Relaxed point defects in GaO3Zn3N (P3m1)

Each is one defect in a periodic cell, named by the atoms that it adds and removes. Nearby atoms may have rearranged, and its site needn't be the most stable one. Unless it was free, the lattice is the bulk crystal's, which may come from another functional.

O in place of one Ga atom (Ga8N9O28Zn27, charge -1), loosely relaxed in r2SCAN:
72
Lattice="9.6343 0 0 4.8171 8.3435 0 0 0 10.4616" pbc="T T T"
Ga 6.411 1.848 0.007
Ga 3.21 1.867 0.009
Ga 8.019 4.614 0.009
Ga 11.266 4.62 0.02
Ga 4.828 4.659 0.012
Ga 9.628 7.42 0.002
O 8.038 4.63 1.941
O 6.431 7.405 1.939
O 12.827 7.393 1.941
O 3.228 1.866 1.951
O 6.393 1.864 1.953
O 4.821 4.647 1.958
O 11.238 4.631 1.95
O 9.628 7.413 1.955
O 9.633 1.844 2.467
Zn 1.621 0.923 2.62
Zn 4.812 0.923 2.649
Zn 8.011 0.92 2.597
Zn 3.214 3.708 2.643
Zn 6.427 3.704 2.642
Zn 4.812 6.513 2.639
Zn 8.023 6.485 2.643
Zn 11.231 6.487 2.645
Zn 9.636 3.702 2.658
O 1.675 0.896 4.609
O 4.815 0.929 4.588
O 7.957 0.895 4.595
O 3.224 3.72 4.583
O 6.417 3.719 4.583
O 9.637 3.786 4.638
O 4.816 6.495 4.584
O 8.028 6.498 4.583
O 11.235 6.5 4.584
Zn 9.631 1.841 5.075
Zn 3.219 1.864 5.29
Zn 6.419 1.86 5.291
Zn 4.821 4.648 5.287
Zn 8.015 4.652 5.284
Zn 11.261 4.654 5.28
Zn 6.423 7.422 5.294
Zn 9.633 7.425 5.287
Zn 12.843 7.425 5.292
O 9.619 1.847 7.083
O 3.215 1.874 7.226
O 6.405 1.873 7.224
O 4.818 4.648 7.23
O 8.003 4.658 7.227
O 11.264 4.656 7.222
O 6.412 7.424 7.234
O 9.627 7.421 7.23
O 12.842 7.417 7.228
Zn 9.634 3.682 7.79
Zn 1.546 0.978 7.924
Zn 8.068 0.968 7.949
Zn 3.216 3.711 7.947
Zn 6.415 3.706 7.947
Zn 4.807 6.504 7.948
Zn 8.012 6.508 7.948
Zn 11.242 6.506 7.949
Zn 4.811 0.937 7.951
N 9.68 3.633 9.809
N 1.721 0.921 9.868
N 7.856 0.864 9.873
N 4.798 0.922 9.954
N 3.233 3.72 9.957
N 6.419 3.708 9.957
N 4.809 6.501 9.955
N 8.031 6.468 9.955
N 11.21 6.453 9.956
O 9.659 2.271 10.1
Ga 12.833 7.438 10.454
Ga 6.398 7.46 10.456

O in place of one Ga atom (Ga8N9O28Zn27, charge -3), loosely relaxed in r2SCAN:
72
Lattice="9.6343 0 0 4.8171 8.3435 0 0 0 10.4616" pbc="T T T"
Ga 4.835 4.632 0.005
Ga 7.996 4.693 0.011
O 9.397 2.897 0.499
O 3.231 1.861 1.935
O 6.435 1.864 1.933
O 11.269 4.635 1.921
O 6.431 7.395 1.916
O 9.646 7.417 1.946
O 12.817 7.357 1.916
O 4.817 4.613 1.961
O 7.966 4.718 1.954
Zn 9.602 3.563 2.387
Zn 1.669 0.888 2.608
Zn 4.834 0.938 2.59
Zn 7.975 0.852 2.609
Zn 3.193 3.696 2.638
Zn 6.451 3.7 2.635
Zn 11.221 6.448 2.64
Zn 4.819 6.5 2.582
Zn 8.032 6.517 2.65
O 9.63 1.691 2.814
O 4.825 0.915 4.543
O 9.63 3.79 4.501
O 4.822 6.469 4.543
O 1.755 0.845 4.621
O 7.886 0.827 4.624
O 3.217 3.71 4.589
O 6.421 3.71 4.587
O 8.041 6.477 4.595
O 11.224 6.451 4.586
Zn 9.635 1.82 4.95
Zn 3.249 1.848 5.295
Zn 6.403 1.853 5.29
Zn 4.822 4.636 5.28
Zn 8.069 4.61 5.281
Zn 11.198 4.589 5.29
Zn 6.425 7.389 5.284
Zn 9.641 7.422 5.275
Zn 12.841 7.365 5.277
O 9.631 1.803 6.987
O 3.24 1.857 7.222
O 6.4 1.866 7.215
O 4.819 4.619 7.219
O 8.053 4.61 7.228
O 11.209 4.589 7.239
O 12.848 7.334 7.2
O 6.415 7.37 7.212
O 9.637 7.424 7.219
Zn 1.538 0.946 7.941
Zn 8.077 0.913 7.902
Zn 3.202 3.693 7.949
Zn 6.439 3.7 7.949
Zn 8.029 6.475 7.948
Zn 11.231 6.461 7.945
Zn 4.826 0.931 7.996
Zn 9.618 3.507 7.978
Zn 4.819 6.472 7.961
N 7.931 0.83 9.803
N 1.711 0.901 9.847
N 3.243 3.716 9.948
N 6.433 3.721 9.947
N 9.634 3.899 9.921
N 8.028 6.526 9.941
N 11.237 6.485 9.935
N 4.845 0.955 9.986
N 4.831 6.473 9.956
Ga 3.182 1.834 10.414
Ga 6.53 1.84 10.414
Ga 11.288 4.66 10.441
Ga 9.642 7.436 10.435
Ga 6.416 7.5 10.404
Ga 12.852 7.453 10.396

O in place of one Ga atom (Ga8N9O28Zn27, charge -2, atomic moments summing to 0.8 μB), loosely relaxed in r2SCAN:
72
Lattice="9.6343 0 0 4.8171 8.3435 0 0 0 10.4616" pbc="T T T"
Ga 4.82 4.642 0.012
O 9.528 2.76 0.358
O 3.22 1.858 1.934
O 6.418 1.863 1.943
O 11.233 4.617 1.913
O 8.003 4.653 1.924
O 12.807 7.347 1.922
O 6.441 7.363 1.921
O 9.635 7.416 1.947
O 4.808 4.62 1.964
Zn 9.606 3.512 2.376
Zn 7.943 0.836 2.642
Zn 1.675 0.859 2.627
Zn 4.818 0.934 2.619
Zn 3.181 3.697 2.638
Zn 6.437 3.706 2.644
Zn 11.206 6.435 2.647
Zn 4.813 6.502 2.615
Zn 8.043 6.467 2.645
O 9.623 1.653 2.76
O 9.634 3.766 4.496
O 1.748 0.844 4.628
O 7.898 0.835 4.639
O 4.827 0.919 4.562
O 3.216 3.714 4.585
O 6.423 3.714 4.59
O 4.819 6.475 4.565
O 8.046 6.461 4.586
O 11.227 6.452 4.587
Zn 9.639 1.811 4.959
Zn 3.246 1.856 5.291
Zn 6.408 1.859 5.297
Zn 4.819 4.636 5.283
Zn 8.078 4.598 5.281
Zn 11.195 4.588 5.282
Zn 6.438 7.377 5.285
Zn 9.64 7.418 5.268
Zn 12.834 7.367 5.29
O 9.642 1.822 7.014
O 3.24 1.871 7.222
O 6.418 1.871 7.229
O 4.82 4.631 7.225
O 8.054 4.622 7.234
O 11.223 4.619 7.235
O 6.421 7.378 7.216
O 9.637 7.434 7.214
O 12.849 7.379 7.224
Zn 1.56 0.947 7.906
Zn 8.099 0.948 7.905
Zn 9.638 3.56 7.935
Zn 3.206 3.707 7.946
Zn 6.436 3.711 7.947
Zn 8.036 6.491 7.939
Zn 11.232 6.486 7.937
Zn 4.827 0.941 7.972
Zn 4.819 6.486 7.954
N 1.739 0.873 9.825
N 7.906 0.866 9.831
N 3.223 3.729 9.948
N 9.622 3.855 9.921
N 8.034 6.531 9.934
N 11.235 6.516 9.934
N 4.833 0.964 9.968
N 6.423 3.734 9.95
N 4.822 6.483 9.956
Ga 3.177 1.856 10.43
Ga 6.476 1.871 10.447
Ga 11.281 4.688 10.443
Ga 6.411 7.476 10.424
Ga 9.636 7.454 10.447
Ga 12.861 7.455 10.427
Ga 7.984 4.713 10.455

N in place of one Zn atom (Ga9N10O27Zn26, charge +1), loosely relaxed in r2SCAN:
72
Lattice="9.6343 0 0 4.8171 8.3435 0 0 0 10.4616" pbc="T T T"
Ga 3.463 1.999 0.036
Ga 9.394 1.995 0.032
Ga 11.24 4.653 0.017
Ga 6.426 7.15 0.03
Ga 9.648 7.405 0.017
Ga 12.835 7.407 0.02
O 3.191 1.843 1.881
O 9.653 1.843 1.881
O 6.421 1.852 1.924
O 4.815 4.634 1.926
O 8.026 4.634 1.926
O 11.236 4.63 1.942
O 6.423 7.439 1.882
O 9.628 7.416 1.943
O 12.85 7.418 1.944
Zn 1.602 0.924 2.652
Zn 4.824 0.916 2.658
Zn 8.019 0.92 2.659
Zn 3.205 3.719 2.658
Zn 6.42 3.705 2.655
Zn 9.632 3.718 2.66
Zn 4.807 6.484 2.66
Zn 8.035 6.483 2.661
Zn 11.238 6.489 2.654
O 1.609 0.93 4.558
O 4.814 0.932 4.572
O 8.04 0.935 4.576
O 3.212 3.709 4.574
O 6.425 3.712 4.581
O 9.638 3.703 4.578
O 4.831 6.503 4.58
O 8.019 6.503 4.58
O 11.243 6.495 4.582
Zn 3.195 1.848 5.318
Zn 9.664 1.843 5.333
Zn 6.427 1.857 5.289
Zn 4.82 4.642 5.288
Zn 8.033 4.64 5.287
Zn 11.244 4.639 5.282
Zn 9.636 7.424 5.281
Zn 12.852 7.424 5.282
Zn 6.426 7.454 5.343
O 3.356 1.938 7.202
O 6.426 1.85 7.226
O 9.501 1.926 7.22
O 4.817 4.646 7.226
O 8.028 4.642 7.225
O 11.238 4.656 7.225
O 6.417 7.298 7.24
O 9.649 7.405 7.224
O 12.825 7.405 7.225
Zn 4.812 0.916 7.879
Zn 8.028 0.912 7.886
Zn 3.2 3.71 7.878
Zn 6.42 3.705 7.885
Zn 9.642 3.712 7.883
Zn 4.801 6.497 7.892
Zn 8.034 6.497 7.889
Zn 11.236 6.488 7.941
N 1.6 0.919 8.378
N 1.582 0.883 9.554
N 4.836 0.901 9.924
N 8.014 0.902 9.928
N 3.199 3.735 9.924
N 6.424 3.709 9.935
N 9.648 3.735 9.924
N 4.791 6.486 9.931
N 8.057 6.484 9.927
N 11.243 6.491 9.96
Ga 6.425 1.856 10.448
Ga 4.82 4.636 10.45
Ga 8.029 4.635 10.448

N in place of one Zn atom (Ga9N10O27Zn26, charge +3), loosely relaxed in r2SCAN:
72
Lattice="9.6343 0 0 4.8171 8.3435 0 0 0 10.4616" pbc="T T T"
Ga 6.399 1.864 0.016
Ga 4.815 4.613 0.013
Ga 8.003 4.622 0.036
Ga 11.243 4.649 0.016
Ga 9.646 7.414 0.017
Ga 12.821 7.403 0.052
O 3.166 1.829 1.793
O 9.648 1.839 1.892
O 6.41 1.851 1.939
O 4.808 4.627 1.937
O 11.231 4.626 1.938
O 6.416 7.436 1.893
O 9.62 7.413 1.939
O 8.022 4.633 1.962
O 12.841 7.412 1.969
Zn 1.623 0.936 2.603
Zn 4.784 0.933 2.601
Zn 8.003 0.923 2.63
Zn 3.201 3.677 2.602
Zn 6.409 3.7 2.646
Zn 9.632 3.716 2.637
Zn 4.804 6.47 2.634
Zn 8.032 6.485 2.64
Zn 11.222 6.48 2.639
O 4.825 0.942 4.529
O 3.226 3.713 4.53
O 8.057 0.935 4.592
O 1.653 0.955 4.562
O 6.441 3.721 4.579
O 9.64 3.705 4.607
O 4.84 6.515 4.596
O 8.023 6.502 4.61
O 11.239 6.492 4.573
Zn 9.669 1.847 5.04
Zn 6.432 7.456 5.069
Zn 6.413 1.867 5.233
Zn 4.821 4.624 5.233
Zn 11.279 4.642 5.229
Zn 12.832 7.41 5.232
Zn 9.656 7.453 5.23
Zn 3.267 1.89 5.314
Zn 8.024 4.636 5.276
O 3.317 1.915 7.199
O 6.502 1.885 7.183
O 11.258 4.647 7.182
O 4.881 4.693 7.184
O 8.059 4.655 7.235
O 9.655 7.427 7.183
O 12.86 7.425 7.191
O 10.081 1.523 7.675
O 6.351 7.958 7.676
Zn 4.815 0.956 7.866
Zn 3.235 3.694 7.865
Zn 6.43 3.715 7.941
Zn 11.243 6.49 7.93
Zn 7.833 0.813 8.012
Zn 9.697 3.906 8.008
Zn 4.629 6.385 8.012
Zn 8.23 6.448 8.008
N 1.2 0.693 8.309
N 1.447 0.83 9.606
N 4.827 0.897 9.886
N 3.192 3.735 9.886
N 6.415 3.702 9.944
N 11.238 6.49 9.935
N 7.997 0.907 9.956
N 9.625 3.732 9.953
N 4.784 6.475 9.959
N 8.045 6.471 9.953
Ga 3.343 1.932 10.358
Ga 9.508 1.925 10.452
Ga 6.423 7.273 10.455

N in place of one Zn atom (Ga9N10O27Zn26, charge -1, atomic moments summing to 1.5 μB), loosely relaxed in r2SCAN:
72
Lattice="9.6343 0 0 4.8171 8.3435 0 0 0 10.4616" pbc="T T T"
Ga 9.545 1.899 0.035
Ga 6.421 7.332 0.007
Ga 3.298 1.902 0.056
O 6.418 1.858 1.906
O 4.825 4.632 1.915
O 8.012 4.63 1.919
O 11.23 4.633 1.933
O 6.421 7.421 1.931
O 9.633 7.402 1.938
O 12.84 7.403 1.941
O 3.218 1.855 1.971
O 9.623 1.85 1.952
Zn 1.599 0.922 2.642
Zn 4.843 0.909 2.639
Zn 7.997 0.915 2.639
Zn 3.213 3.737 2.636
Zn 6.416 3.698 2.649
Zn 9.617 3.723 2.639
Zn 4.813 6.476 2.645
Zn 8.026 6.476 2.644
Zn 11.236 6.479 2.655
O 4.841 0.894 4.549
O 3.198 3.738 4.547
O 1.597 0.92 4.551
O 8 0.91 4.556
O 6.409 3.691 4.586
O 9.63 3.722 4.556
O 4.808 6.477 4.567
O 8.029 6.479 4.565
O 11.236 6.481 4.587
Zn 3.197 1.841 5.227
Zn 6.407 1.836 5.343
Zn 9.639 1.84 5.273
Zn 4.798 4.622 5.327
Zn 8.024 4.625 5.303
Zn 11.234 4.622 5.294
Zn 6.419 7.433 5.314
Zn 9.623 7.411 5.293
Zn 12.851 7.416 5.287
O 3.57 2.045 7.025
O 9.403 1.97 7.111
O 8.036 4.648 7.236
O 11.236 4.632 7.236
O 6.421 7.269 7.176
O 9.645 7.398 7.232
O 12.824 7.394 7.226
O 6.439 1.817 7.27
O 4.806 4.667 7.257
Zn 4.771 0.917 7.925
Zn 8.075 0.907 7.924
Zn 3.191 3.65 7.926
Zn 6.415 3.696 7.872
Zn 9.643 3.656 7.921
Zn 4.838 6.529 7.918
Zn 7.998 6.515 7.915
Zn 11.236 6.474 7.936
N 1.729 1.16 8.729
N 6.422 3.705 9.913
N 8.035 6.488 9.948
N 4.814 0.915 9.956
N 8.026 0.911 9.955
N 3.21 3.71 9.957
N 9.632 3.712 9.953
N 4.808 6.49 9.951
N 11.24 6.482 9.954
N 1.601 0.935 10.058
Ga 6.423 1.858 10.413
Ga 4.826 4.634 10.422
Ga 8.017 4.632 10.425
Ga 11.237 4.632 10.453
Ga 9.637 7.406 10.457
Ga 12.843 7.407 10.459

N in place of one Zn atom (Ga9N10O27Zn26, charge -3), loosely relaxed in r2SCAN:
72
Lattice="9.6343 0 0 4.8171 8.3435 0 0 0 10.4616" pbc="T T T"
Ga 3.201 1.829 0.031
Ga 9.655 1.827 0.03
Ga 6.427 1.879 0.01
Ga 9.623 7.415 0.014
Ga 12.864 7.415 0.012
Ga 4.799 4.646 0.065
Ga 8.056 4.644 0.065
O 6.429 6.731 1.683
O 3.283 1.847 1.877
O 9.565 1.842 1.875
O 6.421 1.938 1.936
O 4.711 4.536 1.926
O 8.136 4.523 1.924
O 11.24 4.639 1.923
O 9.632 7.487 1.954
O 12.839 7.484 1.95
Zn 4.834 1.043 2.624
Zn 8.01 1.042 2.619
Zn 3.164 3.611 2.634
Zn 9.684 3.606 2.636
Zn 6.422 3.967 2.554
Zn 11.235 6.488 2.587
Zn 5.019 7.336 2.838
Zn 7.821 7.347 2.854
N 1.598 0.101 3.827
O 1.608 1.524 4.223
O 6.423 3.682 4.532
O 11.24 6.508 4.544
O 4.831 0.93 4.591
O 8.019 0.931 4.588
O 3.203 3.741 4.591
O 9.642 3.742 4.591
O 4.743 6.408 4.63
O 8.107 6.413 4.646
Zn 3.221 1.877 5.213
Zn 9.628 1.877 5.214
Zn 4.825 4.597 5.206
Zn 8.022 4.597 5.207
Zn 11.241 4.66 5.235
Zn 12.846 7.404 5.24
Zn 6.427 1.871 5.259
Zn 6.422 7.302 5.349
Zn 9.642 7.404 5.251
O 3.201 1.806 7.168
O 6.423 1.849 7.208
O 9.647 1.806 7.168
O 4.815 4.576 7.177
O 8.032 4.575 7.178
O 11.24 4.631 7.198
O 9.664 7.414 7.203
O 12.816 7.414 7.194
O 6.422 7.354 7.25
Zn 1.605 0.886 7.944
Zn 4.818 0.915 7.938
Zn 8.028 0.913 7.936
Zn 3.207 3.67 7.917
Zn 9.637 3.669 7.918
Zn 4.765 6.427 7.887
Zn 8.076 6.426 7.886
Zn 6.421 3.708 7.954
Zn 11.24 6.474 7.961
N 1.612 0.868 9.922
N 4.832 0.925 9.92
N 8.022 0.925 9.919
N 3.205 3.685 9.898
N 6.426 3.733 9.936
N 9.65 3.683 9.898
N 4.772 6.465 9.85
N 8.084 6.463 9.85
N 11.244 6.486 9.964
Ga 6.429 7.323 10.412
Ga 11.243 4.611 10.451

N in place of one Zn atom (Ga9N10O27Zn26, charge -5), loosely relaxed in r2SCAN:
72
Lattice="9.6343 0 0 4.8171 8.3435 0 0 0 10.4616" pbc="T T T"
Ga 9.638 1.854 0
Ga 4.771 4.669 0.041
Ga 11.205 4.681 0.025
Ga 12.792 7.427 0.021
Ga 6.355 1.865 0.052
Ga 7.989 4.697 0.053
O 9.785 7.327 1.784
O 9.638 1.848 1.946
O 3.176 1.992 1.885
O 6.286 7.376 1.885
O 6.36 1.865 1.987
O 4.801 4.641 1.979
O 7.988 4.676 1.987
O 11.234 4.67 1.954
O 12.809 7.398 1.95
Zn 4.768 0.918 2.74
Zn 8.06 0.95 2.669
Zn 3.176 3.725 2.69
Zn 6.411 3.712 2.716
Zn 9.626 3.664 2.677
Zn 4.784 6.508 2.686
Zn 8.012 6.526 2.741
Zn 11.215 6.502 2.736
Zn 1.67 0.888 2.969
O 8.191 8.243 3.507
O 7.919 0.854 4.527
O 9.645 3.813 4.539
O 6.419 3.711 4.64
O 3.213 3.814 4.614
O 4.736 6.447 4.611
O 11.139 6.547 4.661
O 4.987 1.2 4.815
O 7.889 6.201 4.816
N 1.408 1.054 4.915
Zn 9.383 7.566 5.108
Zn 3.174 1.829 5.158
Zn 6.442 7.471 5.16
Zn 4.843 4.629 5.323
Zn 11.177 4.63 5.277
Zn 12.822 7.471 5.278
Zn 6.636 1.896 5.425
Zn 8.103 4.428 5.428
Zn 1.315 1.091 6.922
O 3.146 1.95 7.229
O 11.176 4.68 7.242
O 6.308 7.42 7.229
O 12.771 7.444 7.241
O 9.535 7.472 7.163
O 4.768 4.662 7.276
O 6.363 1.901 7.366
O 7.957 4.658 7.368
O 9.4 1.985 7.479
Zn 4.681 0.976 7.885
Zn 3.133 3.732 7.95
Zn 4.755 6.541 7.949
Zn 11.128 6.549 7.862
Zn 7.918 6.575 7.89
Zn 7.953 0.925 8.023
Zn 6.359 3.741 8.023
Zn 9.597 3.767 8.025
N 1.566 0.956 9.95
N 4.767 0.961 9.918
N 4.759 6.506 9.949
N 7.977 6.524 9.921
N 11.215 6.506 9.861
N 7.967 0.944 10.04
N 6.382 3.736 10.028
N 3.174 3.759 9.95
N 9.591 3.758 10.041
Ga 3.125 1.871 10.45
Ga 9.606 7.437 10.412
Ga 6.37 7.492 10.451

N in place of one Zn atom (Ga9N10O27Zn26, charge +2, atomic moments summing to 0.9 μB), loosely relaxed in r2SCAN:
72
Lattice="9.6343 0 0 4.8171 8.3435 0 0 0 10.4616" pbc="T T T"
Ga 11.243 4.657 0.024
Ga 6.426 7.122 0.049
Ga 9.653 7.409 0.023
Ga 12.833 7.41 0.021
Ga 3.473 2.006 0.057
Ga 9.377 2.009 0.055
O 3.192 1.844 1.895
O 6.422 1.849 1.929
O 9.653 1.844 1.893
O 4.812 4.636 1.929
O 8.029 4.636 1.93
O 11.238 4.629 1.946
O 6.422 7.439 1.89
O 9.627 7.418 1.946
O 12.851 7.42 1.944
Zn 1.604 0.925 2.651
Zn 4.826 0.913 2.666
Zn 8.015 0.915 2.666
Zn 3.203 3.723 2.669
Zn 6.419 3.706 2.651
Zn 9.635 3.724 2.666
Zn 4.801 6.484 2.664
Zn 8.041 6.483 2.663
Zn 11.238 6.489 2.653
O 1.605 0.93 4.564
O 4.809 0.935 4.589
O 8.038 0.936 4.589
O 3.212 3.701 4.591
O 6.425 3.713 4.581
O 9.636 3.704 4.589
O 4.828 6.498 4.588
O 8.023 6.498 4.588
O 11.242 6.493 4.584
Zn 3.194 1.847 5.302
Zn 9.658 1.848 5.293
Zn 6.424 1.863 5.283
Zn 4.824 4.638 5.282
Zn 8.029 4.64 5.28
Zn 11.244 4.645 5.282
Zn 6.427 7.446 5.293
Zn 9.642 7.42 5.281
Zn 12.846 7.42 5.278
O 3.29 1.902 7.223
O 6.418 1.859 7.231
O 9.522 1.935 7.212
O 4.817 4.632 7.231
O 8.027 4.636 7.234
O 11.239 4.652 7.229
O 6.434 7.285 7.214
O 9.647 7.41 7.228
O 12.839 7.415 7.227
Zn 4.818 0.913 7.889
Zn 8.017 0.915 7.887
Zn 3.198 3.717 7.891
Zn 6.417 3.706 7.923
Zn 9.648 3.733 7.902
Zn 4.798 6.487 7.889
Zn 8.057 6.49 7.902
Zn 11.243 6.492 7.943
N 1.595 0.909 8.263
N 1.603 0.901 9.425
N 4.833 0.904 9.922
N 8.019 0.907 9.919
N 3.2 3.735 9.923
N 9.649 3.737 9.926
N 4.792 6.491 9.919
N 8.06 6.489 9.925
N 6.424 3.709 9.951
N 11.244 6.492 9.957
Ga 6.425 1.854 10.459
Ga 4.819 4.638 10.458
Ga 8.028 4.638 10.46

N in place of one Zn atom (Ga9N10O27Zn26, charge -2, atomic moments summing to 0.8 μB), loosely relaxed in r2SCAN:
72
Lattice="9.6343 0 0 4.8171 8.3435 0 0 0 10.4616" pbc="T T T"
Ga 3.214 1.84 0.034
Ga 6.453 1.822 0.027
Ga 4.833 4.628 0.021
Ga 8.072 4.634 0.027
Ga 6.437 7.427 0.034
Ga 9.642 7.415 0.001
O 9.228 2.091 1.688
O 3.317 1.896 1.886
O 11.257 4.634 1.93
O 6.428 7.279 1.88
O 9.655 7.404 1.944
O 12.854 7.397 1.929
O 6.412 1.798 1.959
O 4.824 4.622 1.954
O 8.067 4.674 1.958
Zn 4.762 0.924 2.636
Zn 8.143 0.902 2.644
Zn 3.204 3.637 2.62
Zn 9.699 3.629 2.646
Zn 6.471 3.678 2.563
Zn 4.865 6.514 2.625
Zn 8.001 6.542 2.635
Zn 11.25 6.479 2.614
O 1.023 1.249 3.571
O 6.439 3.705 4.537
O 4.837 0.927 4.594
O 8.001 0.915 4.598
O 9.637 3.747 4.602
O 3.238 3.755 4.573
O 4.801 6.453 4.578
O 8.046 6.481 4.592
O 11.234 6.499 4.565
N 1.69 0.882 4.695
Zn 3.234 1.904 5.248
Zn 6.418 1.867 5.242
Zn 8.019 4.644 5.244
Zn 11.259 4.648 5.247
Zn 12.853 7.405 5.242
Zn 9.586 1.888 5.272
Zn 4.853 4.621 5.263
Zn 6.404 7.382 5.255
Zn 9.631 7.427 5.268
O 9.641 1.848 7.202
O 3.247 1.855 7.215
O 6.428 1.863 7.191
O 4.847 4.615 7.212
O 8.022 4.625 7.192
O 11.274 4.638 7.192
O 6.436 7.379 7.221
O 9.652 7.405 7.216
O 12.859 7.383 7.188
Zn 1.631 0.908 7.909
Zn 4.835 0.924 7.942
Zn 8.021 0.902 7.882
Zn 3.232 3.698 7.94
Zn 9.649 3.722 7.882
Zn 4.83 6.469 7.941
Zn 8.04 6.472 7.942
Zn 11.252 6.48 7.943
Zn 6.442 3.693 7.971
N 1.615 0.926 9.899
N 4.834 0.917 9.927
N 8.027 0.897 9.855
N 3.231 3.706 9.928
N 9.66 3.735 9.854
N 4.83 6.477 9.928
N 8.049 6.488 9.926
N 11.254 6.484 9.942
N 6.453 3.694 9.972
Ga 9.633 1.862 10.391
Ga 11.255 4.622 10.442
Ga 12.866 7.415 10.441

N in place of one Zn atom (Ga9N10O27Zn26, charge -4, atomic moments summing to 0.8 μB), relaxed in r2SCAN:
72
Lattice="9.6343 0 0 4.8171 8.3435 0 0 0 10.4616" pbc="T T T"
Ga 6.365 1.855 0.04
Ga 4.773 4.664 0.035
Ga 7.999 4.689 0.042
Ga 11.206 4.678 0.011
Ga 12.795 7.428 0.01
O 9.713 7.368 1.837
O 9.603 1.865 1.893
O 3.159 2.007 1.854
O 11.22 4.673 1.941
O 6.264 7.378 1.853
O 12.799 7.408 1.94
O 6.336 1.852 1.977
O 4.776 4.653 1.972
O 7.984 4.709 1.98
Zn 8.034 0.952 2.66
Zn 3.158 3.731 2.703
Zn 6.401 3.718 2.664
Zn 9.61 3.678 2.663
Zn 4.767 6.516 2.697
Zn 11.195 6.51 2.708
Zn 1.608 0.917 2.789
Zn 4.711 0.939 2.78
Zn 7.963 6.568 2.792
O 8.05 8.328 3.547
O 7.934 0.877 4.524
O 9.637 3.824 4.524
O 6.405 3.722 4.592
O 3.19 3.798 4.628
O 4.727 6.468 4.623
O 11.119 6.567 4.635
N 1.403 1.048 4.723
O 4.915 1.197 4.845
O 7.853 6.269 4.856
Zn 9.378 7.568 5.126
Zn 3.077 1.845 5.258
Zn 4.832 4.633 5.293
Zn 11.161 4.661 5.267
Zn 6.367 7.541 5.258
Zn 12.791 7.485 5.27
Zn 6.596 1.906 5.365
Zn 8.076 4.458 5.371
O 11.201 4.678 7.231
O 12.788 7.427 7.233
O 9.559 7.458 7.164
O 3.185 1.912 7.275
O 6.425 1.898 7.323
O 4.798 4.644 7.251
O 7.99 4.606 7.329
O 6.355 7.406 7.276
O 9.575 1.887 7.408
Zn 1.542 0.96 7.849
Zn 4.782 0.955 7.878
Zn 3.161 3.749 7.932
Zn 4.754 6.507 7.934
Zn 7.983 6.5 7.877
Zn 11.148 6.539 7.876
Zn 8.03 0.939 7.954
Zn 6.383 3.727 8.013
Zn 9.625 3.697 7.955
N 1.58 0.946 9.913
N 4.775 0.955 9.907
N 3.176 3.76 9.93
N 4.76 6.5 9.933
N 7.989 6.517 9.908
N 11.208 6.511 9.882
N 7.978 0.94 9.991
N 6.387 3.73 10.019
N 9.598 3.753 9.991
Ga 3.167 1.89 10.44
Ga 9.613 1.871 10.435
Ga 6.376 7.443 10.44
Ga 9.602 7.439 10.437

N in place of one Ga atom (Ga8N10O27Zn27, charge +2), loosely relaxed in r2SCAN:
72
Lattice="9.6343 0 0 4.8171 8.3435 0 0 0 10.4616" pbc="T T T"
Ga 3.191 1.93 0.035
Ga 6.435 1.929 0.035
Ga 4.814 4.636 0.031
Ga 7.973 4.591 0.035
Ga 11.296 4.589 0.036
Ga 6.357 7.388 0.037
Ga 12.916 7.396 0.035
Ga 9.636 7.421 0.053
O 3.188 1.837 1.926
O 6.438 1.837 1.927
O 8.042 4.627 1.929
O 11.214 4.627 1.926
O 6.422 7.435 1.93
O 12.838 7.439 1.928
O 4.811 4.632 1.959
O 9.631 7.415 1.973
O 9.63 1.853 2.207
Zn 4.812 0.929 2.649
Zn 1.572 0.94 2.698
Zn 8.051 0.941 2.7
Zn 3.191 3.697 2.658
Zn 6.43 3.696 2.658
Zn 9.629 3.676 2.693
Zn 4.81 6.502 2.657
Zn 8.022 6.486 2.651
Zn 11.239 6.487 2.651
O 4.817 0.938 4.588
O 3.2 3.704 4.592
O 6.431 3.703 4.593
O 4.815 6.5 4.591
O 8.022 6.486 4.591
O 11.248 6.486 4.59
O 1.643 0.905 4.656
O 7.99 0.906 4.657
O 9.633 3.755 4.651
Zn 9.633 1.858 5.147
Zn 4.817 4.637 5.236
Zn 3.228 1.858 5.295
Zn 6.407 1.858 5.3
Zn 8.019 4.649 5.298
Zn 11.248 4.65 5.297
Zn 6.428 7.401 5.295
Zn 9.635 7.419 5.262
Zn 12.841 7.404 5.299
O 9.628 1.856 7.146
O 4.812 4.633 7.191
O 9.631 7.418 7.219
O 3.206 1.851 7.274
O 6.423 1.851 7.279
O 8.028 4.634 7.276
O 11.229 4.635 7.275
O 6.42 7.414 7.274
O 12.843 7.419 7.278
Zn 1.571 0.941 7.766
Zn 8.056 0.944 7.793
Zn 9.629 3.673 7.797
Zn 4.814 0.905 7.948
Zn 3.229 3.722 7.918
Zn 6.392 3.723 7.921
Zn 4.812 6.456 7.923
Zn 8.045 6.499 7.943
Zn 11.217 6.5 7.945
N 3.228 3.72 9.923
N 6.403 3.723 9.927
N 4.819 6.469 9.929
N 4.814 0.932 9.966
N 1.192 1.174 9.979
N 8.436 1.167 9.979
N 9.635 3.238 9.98
N 8.031 6.493 9.962
N 11.242 6.493 9.964
N 9.632 1.855 10.075
